Relaxed structures from a DFT study of interstitial H at the intrinsic stacking fault on (111) in AlSb (F-43m)

They can include metastable forms and reference structures, such as a clean host or a free molecule. Learned potentials proposed many of the starting structures, and made any amorphous part.

A guest at one site (Al96HSb96, charge +1), relaxed in r2SCAN:
193
Lattice="13.1053 -7.5663 0 0 15.1326 0 0 0 28.5665" pbc="T T T"
Sb 6.549 -3.779 2.649
Sb 6.557 3.787 2.649
Sb 0 7.563 2.649
Sb 10.921 -3.781 2.651
Sb 0 0.001 2.653
Sb 4.37 0.001 2.651
Sb 8.737 0.001 2.654
Sb 2.185 3.786 2.651
Sb 10.921 3.784 2.651
Sb 4.369 7.568 2.654
Sb 8.736 7.568 2.651
Sb 2.185 11.35 2.651
Al 8.733 -5.04 3.526
Al 2.186 -1.26 3.533
Al 6.554 -1.259 3.539
Al 10.921 -1.259 3.539
Al 0.001 2.525 3.533
Al 4.373 2.526 3.526
Al 8.738 2.523 3.539
Al 2.185 6.307 3.539
Al 6.553 6.307 3.539
Al 10.92 6.306 3.533
Al 0.001 10.085 3.526
Al 4.369 10.089 3.539
Sb 8.722 -5.034 6.202
Sb 2.188 -1.262 6.212
Sb 6.554 -1.258 6.217
Sb 10.92 -1.26 6.217
Sb 0 2.528 6.212
Sb 4.384 2.533 6.202
Sb 8.738 2.522 6.217
Sb 2.186 6.307 6.217
Sb 6.552 6.308 6.217
Sb 10.917 6.305 6.212
Sb 0 10.072 6.202
Sb 4.368 10.089 6.217
Al 10.906 -6.295 7.063
Al 4.373 -2.523 7.1
Al 8.737 -2.518 7.105
Al 2.201 1.272 7.063
Al 6.555 1.262 7.105
Al 10.919 1.261 7.105
Al 4.369 5.048 7.105
Al 8.733 5.043 7.1
Al 0 5.05 7.1
Al 2.187 8.827 7.105
Al 6.551 8.828 7.105
Al 0 12.594 7.063
Sb 10.864 -6.271 9.749
Sb 2.242 1.295 9.749
Sb 0 12.546 9.749
Sb 4.378 -2.526 9.779
Sb 8.734 -2.519 9.783
Sb 6.556 1.264 9.783
Sb 10.921 1.259 9.783
Sb 4.372 5.048 9.783
Sb 8.728 5.04 9.779
Sb 0 5.057 9.779
Sb 2.185 8.825 9.783
Sb 6.549 8.83 9.783
Al 0 0.001 10.248
Al 6.559 -3.785 10.69
Al 10.926 -3.756 10.683
Al 4.389 -0.015 10.683
Al 8.737 0.001 10.685
Al 2.181 3.81 10.683
Al 6.547 3.781 10.69
Al 10.897 3.775 10.683
Al 0 7.574 10.69
Al 4.369 7.568 10.685
Al 8.717 7.552 10.683
Al 2.209 11.342 10.683
H 0.001 0.002 12.032
Sb 6.554 -3.782 13.375
Sb 10.923 -3.762 13.369
Sb 4.384 -0.01 13.369
Sb 8.737 0.001 13.37
Sb 2.183 3.804 13.369
Sb 6.552 3.784 13.375
Sb 10.903 3.776 13.369
Sb 0 7.569 13.375
Sb 4.368 7.568 13.37
Sb 8.721 7.556 13.369
Sb 2.202 11.342 13.369
Sb 0 0.001 13.805
Al 10.813 -6.242 14.337
Al 4.376 -2.525 14.294
Al 8.729 -2.514 14.282
Al 2.292 1.324 14.338
Al 6.562 1.265 14.282
Al 10.918 1.252 14.282
Al 8.729 5.041 14.294
Al 0 5.054 14.294
Al 4.376 5.052 14.282
Al 2.187 8.819 14.282
Al 6.543 8.831 14.282
Al 0 12.487 14.337
Sb 10.908 -6.296 17.009
Sb 4.37 -2.521 16.972
Sb 8.736 -2.519 16.963
Sb 2.199 1.271 17.009
Sb 6.556 1.263 16.963
Sb 10.921 1.26 16.963
Sb 0.001 5.047 16.972
Sb 4.371 5.048 16.963
Sb 8.736 5.045 16.972
Sb 2.186 8.826 16.963
Sb 6.551 8.83 16.963
Sb 0.001 12.596 17.009
Al 6.556 -3.783 17.864
Al 10.918 -3.763 17.878
Al 0.001 0.002 17.878
Al 4.387 -0.005 17.878
Al 8.738 0.002 17.863
Al 2.189 3.804 17.878
Al 6.55 3.783 17.864
Al 10.907 3.772 17.878
Al 0.001 7.571 17.864
Al 4.369 7.568 17.863
Al 8.72 7.562 17.878
Al 2.199 11.339 17.878
Sb 6.554 -3.782 20.533
Sb 10.92 -3.777 20.543
Sb 0 0.001 20.543
Sb 4.373 0.001 20.544
Sb 8.737 0.001 20.532
Sb 2.186 3.789 20.544
Sb 6.553 3.784 20.533
Sb 10.919 3.781 20.543
Sb 0 7.568 20.533
Sb 4.369 7.568 20.532
Sb 8.733 7.567 20.543
Sb 2.188 11.347 20.543
Al 8.735 -5.042 21.428
Al 2.188 -1.262 21.427
Al 6.558 -1.262 21.428
Al 10.921 -1.254 21.428
Al 0.001 2.528 21.427
Al 4.371 2.525 21.428
Al 8.733 2.521 21.428
Al 2.185 6.312 21.428
Al 6.548 6.304 21.428
Al 10.918 6.305 21.427
Al 0.001 10.088 21.428
Al 4.373 10.087 21.428
Sb 8.737 -5.043 24.099
Sb 2.185 -1.26 24.097
Sb 6.555 -1.26 24.098
Sb 10.921 -1.258 24.098
Sb 0 2.523 24.097
Sb 4.369 2.524 24.099
Sb 8.736 2.523 24.098
Sb 2.185 6.308 24.098
Sb 6.551 6.306 24.098
Sb 10.922 6.307 24.097
Sb 0 10.089 24.099
Sb 4.37 10.089 24.098
Al 10.921 -6.304 24.985
Al 4.37 -2.521 24.983
Al 8.738 -2.52 24.987
Al 2.185 1.263 24.985
Al 6.553 1.262 24.986
Al 10.921 1.263 24.986
Al 0.001 5.046 24.983
Al 4.368 5.046 24.986
Al 8.737 5.045 24.983
Al 2.185 8.83 24.986
Al 6.553 8.828 24.986
Al 0.001 12.612 24.985
Sb 10.921 -6.304 27.658
Sb 4.368 -2.52 27.655
Sb 8.737 -2.52 27.659
Sb 2.185 1.262 27.658
Sb 6.553 1.262 27.659
Sb 10.921 1.262 27.659
Sb 0 5.045 27.655
Sb 4.369 5.046 27.659
Sb 8.738 5.046 27.655
Sb 2.185 8.829 27.659
Sb 6.553 8.829 27.659
Sb 0 12.612 27.658
Al 6.552 -3.781 28.541
Al 10.922 -3.781 28.543
Al 0 0.001 28.543
Al 4.369 0.001 28.543
Al 8.737 0.001 28.545
Al 2.184 3.785 28.543
Al 6.555 3.786 28.541
Al 10.921 3.785 28.543
Al 0 7.566 28.541
Al 4.369 7.568 28.545
Al 8.737 7.567 28.543
Al 2.185 11.351 28.543

A guest at one site (Al96HSb96, charge +1), relaxed in r2SCAN:
193
Lattice="13.1053 -7.5663 0 0 15.1326 0 0 0 28.5665" pbc="T T T"
H 0 0.002 1.328
Sb 6.553 -3.781 2.658
Sb 10.906 -3.774 2.654
Sb 4.383 0.012 2.654
Sb 8.737 0.002 2.657
Sb 2.2 3.793 2.654
Sb 6.554 3.786 2.658
Sb 10.923 3.768 2.654
Sb 0.001 7.568 2.658
Sb 4.369 7.568 2.657
Sb 8.723 7.578 2.654
Sb 2.183 11.334 2.654
Sb 0.001 0.002 3.101
Al 8.73 -5.038 3.567
Al 2.293 -1.321 3.622
Al 6.562 -1.263 3.559
Al 10.921 -1.249 3.559
Al 4.376 2.528 3.567
Al 8.73 2.518 3.559
Al 0.001 2.649 3.622
Al 10.814 6.245 3.623
Al 2.186 6.317 3.559
Al 6.544 6.304 3.559
Al 0.001 10.082 3.567
Al 4.377 10.085 3.559
Sb 8.733 -5.039 6.235
Sb 6.555 -1.258 6.231
Sb 10.92 -1.258 6.231
Sb 4.373 2.527 6.235
Sb 8.737 2.522 6.231
Sb 2.186 6.308 6.231
Sb 6.551 6.308 6.231
Sb 0.001 10.085 6.235
Sb 4.369 10.089 6.231
Sb 2.198 -1.266 6.282
Sb 0.001 2.539 6.282
Sb 10.909 6.3 6.282
Al 10.908 -6.295 7.142
Al 4.392 -2.533 7.148
Al 8.738 -2.517 7.128
Al 2.198 1.271 7.142
Al 6.556 1.261 7.128
Al 10.919 1.262 7.128
Al 4.368 5.05 7.128
Al 8.715 5.033 7.148
Al 0.001 5.072 7.148
Al 2.188 8.828 7.128
Al 6.551 8.827 7.128
Al 0.001 12.597 7.142
Sb 10.92 -6.302 9.807
Sb 4.375 -2.523 9.811
Sb 8.737 -2.519 9.797
Sb 2.187 1.264 9.807
Sb 6.554 1.263 9.797
Sb 10.921 1.263 9.797
Sb 4.369 5.047 9.797
Sb 8.732 5.043 9.812
Sb 0.001 5.053 9.812
Sb 2.186 8.829 9.797
Sb 6.552 8.829 9.797
Sb 0.001 12.61 9.807
Al 6.559 -3.784 10.701
Al 10.92 -3.777 10.698
Al 0.001 0.002 10.698
Al 4.373 0.002 10.699
Al 8.738 0.002 10.695
Al 2.187 3.789 10.699
Al 6.547 3.782 10.701
Al 10.92 3.782 10.699
Al 0.001 7.575 10.701
Al 4.369 7.568 10.695
Al 8.734 7.568 10.699
Al 2.187 11.348 10.698
Sb 6.555 -3.783 13.381
Sb 10.921 -3.781 13.379
Sb 0 0.002 13.378
Sb 4.369 0.002 13.379
Sb 8.737 0.002 13.377
Sb 2.185 3.785 13.379
Sb 6.551 3.784 13.381
Sb 10.921 3.784 13.379
Sb 0 7.571 13.381
Sb 4.369 7.568 13.377
Sb 8.737 7.568 13.379
Sb 2.185 11.351 13.379
Al 10.921 -6.303 14.275
Al 4.369 -2.521 14.273
Al 8.738 -2.519 14.276
Al 2.185 1.263 14.275
Al 6.553 1.262 14.276
Al 10.92 1.263 14.276
Al 0 5.047 14.273
Al 4.368 5.047 14.276
Al 8.736 5.045 14.273
Al 2.186 8.829 14.276
Al 6.552 8.828 14.276
Al 0 12.612 14.275
Sb 10.922 -6.303 16.958
Sb 4.368 -2.52 16.955
Sb 8.737 -2.519 16.958
Sb 2.185 1.263 16.958
Sb 6.554 1.263 16.958
Sb 10.921 1.263 16.958
Sb 0.001 5.045 16.955
Sb 4.369 5.047 16.958
Sb 8.738 5.047 16.955
Sb 2.185 8.829 16.959
Sb 6.553 8.829 16.958
Sb 0.001 12.612 16.958
Al 6.552 -3.78 17.843
Al 10.922 -3.78 17.845
Al 0.001 0.002 17.845
Al 4.37 0.002 17.845
Al 8.738 0.002 17.847
Al 2.185 3.786 17.845
Al 6.555 3.786 17.843
Al 10.921 3.785 17.845
Al 0.001 7.567 17.843
Al 4.369 7.569 17.847
Al 8.737 7.568 17.845
Al 2.186 11.352 17.845
Sb 6.549 -3.779 20.516
Sb 10.921 -3.78 20.519
Sb 0.001 0.002 20.52
Sb 4.37 0.002 20.519
Sb 8.737 0.002 20.521
Sb 2.185 3.787 20.519
Sb 6.557 3.788 20.516
Sb 10.921 3.784 20.519
Sb 0.001 7.563 20.517
Sb 4.369 7.568 20.521
Sb 8.736 7.568 20.519
Sb 2.185 11.35 20.519
Al 8.733 -5.04 21.394
Al 2.186 -1.26 21.399
Al 6.554 -1.258 21.406
Al 10.921 -1.259 21.406
Al 0.001 2.526 21.4
Al 4.373 2.527 21.394
Al 8.738 2.523 21.406
Al 2.186 6.308 21.406
Al 6.553 6.308 21.406
Al 10.92 6.307 21.399
Al 0.001 10.085 21.394
Al 4.369 10.09 21.406
Sb 8.722 -5.033 24.069
Sb 2.189 -1.261 24.078
Sb 6.555 -1.258 24.084
Sb 10.92 -1.258 24.084
Sb 0 2.529 24.078
Sb 4.384 2.533 24.069
Sb 8.737 2.522 24.084
Sb 2.186 6.308 24.084
Sb 6.551 6.308 24.084
Sb 10.917 6.305 24.078
Sb 0 10.073 24.069
Sb 4.369 10.089 24.084
Al 10.906 -6.294 24.929
Al 2.2 1.272 24.93
Al 0.001 12.595 24.929
Al 4.374 -2.523 24.966
Al 8.738 -2.518 24.973
Al 6.555 1.261 24.973
Al 10.919 1.263 24.973
Al 4.368 5.049 24.973
Al 8.733 5.044 24.966
Al 0 5.052 24.966
Al 2.187 8.829 24.973
Al 6.551 8.828 24.973
Sb 10.865 -6.271 27.615
Sb 4.382 -2.527 27.644
Sb 2.24 1.295 27.616
Sb 8.724 5.039 27.644
Sb 0 5.061 27.644
Sb 0 12.548 27.615
Sb 8.737 -2.518 27.652
Sb 6.555 1.262 27.652
Sb 10.92 1.262 27.652
Sb 4.369 5.048 27.652
Sb 2.186 8.828 27.652
Sb 6.551 8.829 27.652
Al 0 0.002 28.115
Al 10.93 -3.755 28.544
Al 4.387 -0.018 28.544
Al 8.737 0.002 28.549
Al 2.176 3.811 28.544
Al 10.895 3.78 28.545
Al 8.719 7.548 28.545
Al 4.369 7.568 28.549
Al 2.212 11.346 28.544
Al 6.562 -3.786 28.551
Al 6.544 3.78 28.551
Al 0.001 7.579 28.551

A guest at one site (Al96HSb96, charge +1), relaxed in r2SCAN:
193
Lattice="13.1053 -7.5663 0 0 15.1326 0 0 0 28.5665" pbc="T T T"
Al 10.916 -3.765 0.009
Al 4.492 -0.049 0.025
Al 6.564 3.791 -0.001
Al 10.895 3.752 -0.003
Al 2.202 3.917 0.025
Al 8.696 7.561 -0.003
Al 2.196 11.339 0.009
Al 12.753 7.364 0.133
Sb 10.906 -3.777 2.673
Sb 4.366 0.002 2.681
Sb 8.732 -0.001 2.667
Sb 13.1 -0.002 2.666
Sb 2.183 3.782 2.681
Sb 6.554 3.785 2.667
Sb 10.915 3.777 2.668
Sb 4.364 7.564 2.667
Sb 8.727 7.567 2.668
Sb 13.089 7.559 2.738
Sb 2.181 11.336 2.673
Sb 6.547 11.348 2.666
Al 13.088 -5.022 3.567
Al 6.555 -1.268 3.569
Al 10.916 -1.255 3.567
Al 4.376 2.528 3.567
Al 8.732 2.518 3.566
Al 13.097 2.516 3.567
Al 2.179 6.313 3.569
Al 6.545 6.305 3.566
Al 10.886 6.286 3.593
Al 4.37 10.083 3.567
Al 8.726 10.087 3.567
Al 2.193 13.848 3.568
Sb 13.102 -5.044 6.236
Sb 6.55 -1.262 6.237
Sb 10.918 -1.261 6.236
Sb 4.367 2.523 6.235
Sb 8.733 2.52 6.235
Sb 13.102 2.52 6.235
Sb 2.181 6.305 6.237
Sb 6.548 6.305 6.235
Sb 4.366 10.087 6.236
Sb 8.732 10.088 6.235
Sb 2.182 13.871 6.236
Sb 10.91 6.3 6.255
Al 10.915 -6.303 7.127
Al 8.735 -2.522 7.127
Al 13.101 -2.52 7.128
Al 2.183 1.262 7.124
Al 6.551 1.26 7.127
Al 10.917 1.261 7.128
Al 4.365 5.045 7.127
Al 8.724 5.038 7.135
Al 13.103 5.041 7.127
Al 2.182 8.828 7.127
Al 6.549 8.827 7.128
Al 4.367 12.608 7.128
Sb 10.919 -6.304 9.796
Sb 4.366 -2.522 9.796
Sb 8.735 -2.522 9.796
Sb 13.103 -2.522 9.796
Sb 2.182 1.261 9.794
Sb 6.55 1.261 9.796
Sb 10.919 1.261 9.797
Sb 4.366 5.044 9.796
Sb 8.732 5.043 9.802
Sb 2.182 8.828 9.796
Sb 6.551 8.828 9.797
Sb -0.001 12.611 9.796
Al 6.551 -3.783 10.691
Al 10.919 -3.782 10.692
Al -0.001 0.001 10.69
Al 4.367 0 10.691
Al 8.735 0.001 10.691
Al 13.104 0.001 10.691
Al 2.182 3.784 10.691
Al 6.549 3.782 10.695
Al 10.92 3.783 10.691
Al 4.367 7.567 10.691
Al 8.735 7.568 10.691
Al 2.183 11.349 10.692
Sb 6.552 -3.782 13.374
Sb 10.921 -3.782 13.375
Sb 0 0.001 13.373
Sb 4.368 0.001 13.374
Sb 8.736 0.001 13.374
Sb 2.184 3.784 13.374
Sb 6.552 3.784 13.377
Sb 10.922 3.784 13.374
Sb 0 7.567 13.374
Sb 4.368 7.567 13.374
Sb 8.737 7.569 13.374
Sb 2.184 11.35 13.375
Al 10.921 -6.304 14.27
Al 4.368 -2.521 14.27
Al 8.736 -2.521 14.27
Al 2.184 1.262 14.27
Al 6.552 1.261 14.271
Al 10.921 1.262 14.27
Al 0 5.046 14.27
Al 4.367 5.046 14.271
Al 8.738 5.046 14.267
Al 2.184 8.828 14.27
Al 6.552 8.829 14.27
Al 0 12.612 14.27
Sb 10.924 -6.302 16.955
Sb 4.371 -2.52 16.955
Sb 8.738 -2.519 16.955
Sb 2.187 1.264 16.956
Sb 6.555 1.263 16.956
Sb 10.923 1.263 16.955
Sb 0.002 5.048 16.955
Sb 4.37 5.048 16.956
Sb 8.742 5.049 16.951
Sb 2.186 8.83 16.955
Sb 6.554 8.83 16.955
Sb 0.003 12.613 16.955
Al 6.555 -3.781 17.844
Al 10.923 -3.78 17.841
Al 0.002 0.003 17.842
Al 4.371 0.002 17.843
Al 8.74 0.003 17.844
Al 2.186 3.787 17.843
Al 6.558 3.788 17.835
Al 10.924 3.786 17.841
Al 0.002 7.57 17.844
Al 4.371 7.57 17.844
Al 8.739 7.57 17.841
Al 2.187 11.352 17.841
Sb 6.556 -3.78 20.52
Sb 10.922 -3.778 20.517
Sb 0.002 0.003 20.519
Sb 4.373 0.001 20.52
Sb 8.741 0.003 20.52
Sb 2.186 3.789 20.52
Sb 6.567 3.793 20.509
Sb 10.926 3.785 20.517
Sb 0.003 7.57 20.52
Sb 4.372 7.571 20.52
Sb 8.74 7.572 20.517
Sb 2.188 11.35 20.517
Al 8.74 -5.04 21.404
Al 2.186 -1.261 21.397
Al 6.559 -1.259 21.404
Al 10.925 -1.257 21.405
Al 0 2.526 21.397
Al 4.383 2.532 21.376
Al 8.743 2.525 21.402
Al 2.188 6.311 21.404
Al 6.557 6.311 21.402
Al 10.922 6.307 21.397
Al 0.004 10.092 21.404
Al 4.373 10.092 21.405
Sb 8.74 -5.038 24.084
Sb 13.094 -5.03 24.082
Sb 6.562 -1.261 24.083
Sb 10.924 -1.256 24.084
Sb 4.41 2.547 24.056
Sb 8.747 2.526 24.081
Sb 2.187 6.316 24.083
Sb 6.56 6.314 24.081
Sb 10.913 6.302 24.077
Sb 0.005 10.09 24.084
Sb 4.373 10.091 24.084
Sb 2.19 13.857 24.081
Al 2.205 1.275 24.84
Al 4.384 -2.523 24.972
Al 8.746 -2.519 24.979
Al 6.572 1.257 24.967
Al 10.927 1.264 24.975
Al 8.732 5.043 24.978
Al 13.094 5.048 24.957
Al 0.006 5.06 24.972
Al 4.374 5.065 24.967
Al 2.19 8.836 24.979
Al 6.557 8.833 24.975
Al 10.918 8.818 24.957
Sb 2.545 1.471 27.51
Sb 13.093 -2.513 27.65
Sb 6.601 1.276 27.647
Sb 13.095 4.977 27.64
Sb 4.404 5.081 27.647
Sb 10.856 8.855 27.64
Sb 4.369 12.597 27.65
Sb 8.737 -2.522 27.655
Sb 10.926 1.248 27.652
Sb 8.739 5.047 27.655
Sb 2.183 8.83 27.655
Sb 6.542 8.841 27.652
H 1.099 0.636 28.105
Al 6.56 -3.782 28.562
Al 8.76 -0.01 28.563
Al 0.003 7.574 28.562
Al 4.37 7.594 28.564

A guest at one site (Al96HSb96, charge +1), relaxed in r2SCAN:
193
Lattice="13.1053 -7.5663 0 0 15.1326 0 0 0 28.5665" pbc="T T T"
Sb 10.922 -3.778 2.65
Sb 6.566 3.792 2.641
Sb 10.926 3.785 2.649
Sb 8.74 7.572 2.649
Sb 2.188 11.35 2.65
Sb 6.555 -3.78 2.652
Sb 0.002 0.002 2.652
Sb 4.373 0.001 2.652
Sb 8.74 0.003 2.652
Sb 2.186 3.789 2.652
Sb 0.003 7.569 2.652
Sb 4.371 7.57 2.652
Al 8.74 -5.04 3.537
Al 2.186 -1.261 3.53
Al 6.558 -1.259 3.538
Al 10.925 -1.257 3.538
Al 0 2.526 3.53
Al 4.382 2.531 3.51
Al 8.743 2.525 3.535
Al 2.187 6.311 3.538
Al 6.557 6.311 3.535
Al 10.922 6.307 3.531
Al 0.004 10.091 3.537
Al 4.372 10.092 3.538
Sb 8.74 -5.038 6.216
Sb 13.095 -5.03 6.215
Sb 6.562 -1.262 6.218
Sb 10.924 -1.256 6.216
Sb 4.41 2.547 6.19
Sb 8.748 2.526 6.214
Sb 2.187 6.316 6.218
Sb 6.561 6.314 6.214
Sb 10.913 6.302 6.211
Sb 0.006 10.09 6.216
Sb 4.373 10.09 6.217
Sb 2.19 13.857 6.215
Al 2.205 1.274 6.975
Al 4.383 -2.524 7.105
Al 8.747 -2.52 7.113
Al 6.573 1.257 7.099
Al 10.928 1.264 7.108
Al 8.733 5.043 7.112
Al 13.094 5.048 7.089
Al 0.005 5.06 7.105
Al 4.375 5.066 7.099
Al 2.19 8.836 7.113
Al 6.557 8.833 7.108
Al 10.917 8.818 7.089
Sb 2.55 1.473 9.645
Sb 8.738 -2.523 9.789
Sb 13.091 -2.513 9.782
Sb 10.928 1.247 9.783
Sb 6.604 1.277 9.778
Sb 8.741 5.047 9.788
Sb 13.097 4.977 9.771
Sb 4.407 5.082 9.778
Sb 2.183 8.831 9.789
Sb 6.543 8.842 9.783
Sb 10.857 8.855 9.771
Sb 4.369 12.595 9.782
H 1.101 0.638 10.239
Al 6.56 -3.782 10.701
Al 10.917 -3.768 10.718
Al 4.497 -0.051 10.726
Al 8.762 -0.011 10.701
Al 6.566 3.792 10.704
Al 10.898 3.751 10.701
Al 2.204 3.921 10.725
Al 0.004 7.573 10.701
Al 4.371 7.595 10.701
Al 8.697 7.563 10.701
Al 2.195 11.34 10.718
Al 12.756 7.365 10.834
Sb 10.917 -3.783 13.393
Sb 4.374 -0.007 13.39
Sb 8.734 -0.004 13.381
Sb 13.101 0.001 13.381
Sb 2.18 3.792 13.39
Sb 6.55 3.782 13.382
Sb 10.911 3.774 13.382
Sb 4.363 7.566 13.381
Sb 8.724 7.563 13.382
Sb 13.079 7.552 13.448
Sb 2.182 11.347 13.393
Sb 6.551 11.346 13.381
Al 8.729 -2.522 14.29
Al 13.095 -2.515 14.293
Al 2.192 1.266 14.268
Al 6.559 1.265 14.29
Al 10.915 1.254 14.289
Al 4.374 5.048 14.29
Al 8.732 5.042 14.29
Al 13.095 5.011 14.31
Al 2.18 8.821 14.29
Al 6.543 8.826 14.289
Al 10.886 8.836 14.31
Al 4.369 12.599 14.293
Sb 8.732 -2.523 16.969
Sb 13.101 -2.522 16.971
Sb 2.177 1.258 16.951
Sb 6.55 1.261 16.968
Sb 10.917 1.258 16.968
Sb 4.366 5.044 16.968
Sb 8.734 5.044 16.969
Sb 13.1 5.035 16.983
Sb 2.18 8.825 16.969
Sb 6.547 8.827 16.968
Sb 10.91 8.829 16.983
Sb 4.366 12.609 16.971
Al 10.916 -3.779 17.868
Al 4.364 0 17.856
Al 8.733 -0.002 17.863
Al 13.102 0 17.864
Al 2.181 3.781 17.856
Al 6.55 3.783 17.863
Al 10.912 3.777 17.868
Al 4.365 7.566 17.863
Al 8.726 7.563 17.868
Al 13.1 7.564 17.859
Al 2.184 11.344 17.868
Al 6.55 11.348 17.864
Sb 10.918 -3.782 20.536
Sb -0.001 0.001 20.529
Sb 4.364 0.001 20.527
Sb 8.734 0 20.532
Sb 13.102 0 20.533
Sb 2.182 3.781 20.527
Sb 6.55 3.783 20.532
Sb 10.917 3.781 20.536
Sb 4.366 7.565 20.532
Sb 8.732 7.566 20.536
Sb 2.183 11.348 20.536
Sb 6.55 11.349 20.533
Al 8.734 -5.044 21.422
Al 13.103 -5.044 21.42
Al 2.182 -1.261 21.42
Al 6.549 -1.261 21.418
Al 10.918 -1.26 21.423
Al 4.366 2.522 21.42
Al 8.733 2.521 21.423
Al 13.103 2.521 21.422
Al 2.182 6.304 21.418
Al 6.549 6.304 21.423
Al 10.92 6.306 21.418
Al 4.367 10.087 21.423
Sb 8.736 -5.043 24.095
Sb 2.184 -1.26 24.093
Sb 6.551 -1.26 24.091
Sb 10.92 -1.26 24.095
Sb 0 2.523 24.093
Sb 4.367 2.523 24.093
Sb 8.735 2.522 24.095
Sb 2.183 6.305 24.091
Sb 6.551 6.306 24.095
Sb 10.922 6.307 24.091
Sb -0.001 10.089 24.095
Sb 4.368 10.088 24.095
Al 10.921 -6.304 24.98
Al 4.368 -2.521 24.98
Al 8.735 -2.521 24.98
Al 2.184 1.262 24.981
Al 6.551 1.261 24.98
Al 10.92 1.262 24.982
Al -0.001 5.045 24.98
Al 4.367 5.045 24.98
Al 8.738 5.046 24.977
Al 2.183 8.827 24.98
Al 6.552 8.828 24.982
Al 0 12.612 24.98
Sb 10.923 -6.303 27.655
Sb 4.37 -2.521 27.655
Sb 8.737 -2.52 27.655
Sb 2.186 1.263 27.656
Sb 6.554 1.262 27.655
Sb 10.922 1.263 27.656
Sb 0.001 5.047 27.655
Sb 4.369 5.046 27.655
Sb 8.741 5.048 27.651
Sb 2.185 8.828 27.655
Sb 6.553 8.829 27.656
Sb 0.002 12.613 27.655
Al 6.554 -3.781 28.541
Al 10.922 -3.78 28.539
Al 0.002 0.002 28.54
Al 4.37 0.001 28.541
Al 8.738 0.002 28.541
Al 2.185 3.786 28.541
Al 6.557 3.787 28.532
Al 10.923 3.785 28.539
Al 0.001 7.569 28.541
Al 4.37 7.569 28.541
Al 8.739 7.569 28.539
Al 2.186 11.351 28.539
